Relaxed crystal structures

CsLa2CuS4 (Cmcm), relaxed in r2SCAN+rVV10:
{"group": "Cmcm", "cell": {"a": 4.165, "b": 14.575, "c": 14.172}, "sites": [["Cs", "4c", 0, 0.1023, 0.25], ["La", "8f", 0, 0.3654, 0.0592], ["Cu", "4c", 0, 0.8306, 0.25], ["S", "4a", 0, 0, 0], ["S", "4c", 0, 0.415, 0.25], ["S", "8f", 0, 0.2575, 0.6124]]}

CsBi2CuS4 (P-3m1), relaxed in r2SCAN+rVV10:
{"group": "P-3m1", "cell": {"a": 4.154, "c": 15.218}, "sites": [["Cu", "1a", 0, 0, 0], ["Cs", "1b", 0, 0, 0.5], ["S", "2c", 0, 0, 0.1381], ["Bi", "2d", "1/3", "2/3", 0.2347], ["S", "2d", "2/3", "1/3", 0.3369]]}

CsBi2CuS4 (C2/m), relaxed in r2SCAN+rVV10:
{"group": "C2/m", "cell": {"a": 7.231, "b": 4.125, "c": 14.439, "beta": 101.61}, "sites": [["Cu", "2a", 0, 0, 0], ["Cs", "2c", 0, 0, 0.5], ["S", "4i", 0.8251, 0, 0.1043], ["Bi", "4i", 0.5049, 0, 0.2145], ["S", "4i", 0.2534, 0, 0.3249]]}

CsAc2CuS4 (Cmcm), relaxed in r2SCAN+rVV10:
{"group": "Cmcm", "cell": {"a": 4.281, "b": 14.925, "c": 14.519}, "sites": [["Cs", "4c", 0, 0.1016, 0.25], ["Ac", "8f", 0, 0.3654, 0.059], ["Cu", "4c", 0, 0.8293, 0.25], ["S", "4a", 0, 0, 0], ["S", "4c", 0, 0.4147, 0.25], ["S", "8f", 0, 0.2584, 0.6158]]}

CsLa2CuS4 (C2/m), relaxed in r2SCAN+rVV10:
{"group": "C2/m", "cell": {"a": 7.461, "b": 4.326, "c": 14.357, "beta": 101.22}, "sites": [["Cu", "2a", 0, 0, 0], ["Cs", "2c", 0, 0, 0.5], ["S", "4i", 0.8495, 0, 0.1121], ["La", "4i", 0.5583, 0, 0.2152], ["S", "4i", 0.2674, 0, 0.3231]]}

CsBi2CuS4 (R3m), relaxed in r2SCAN+rVV10:
{"group": "R3m", "cell": {"a": 4.054, "c": 43.177}, "sites": [["S", "3a", 0, 0, 0], ["Cu", "3a", 0, 0, 0.6829], ["S", "3a", 0, 0, 0.7345], ["Bi", "3a", 0, 0, 0.4361], ["S", "3a", 0, 0, 0.1409], ["Cs", "3a", 0, 0, 0.8631], ["S", "3a", 0, 0, 0.5907], ["Bi", "3a", 0, 0, 0.2929]]}
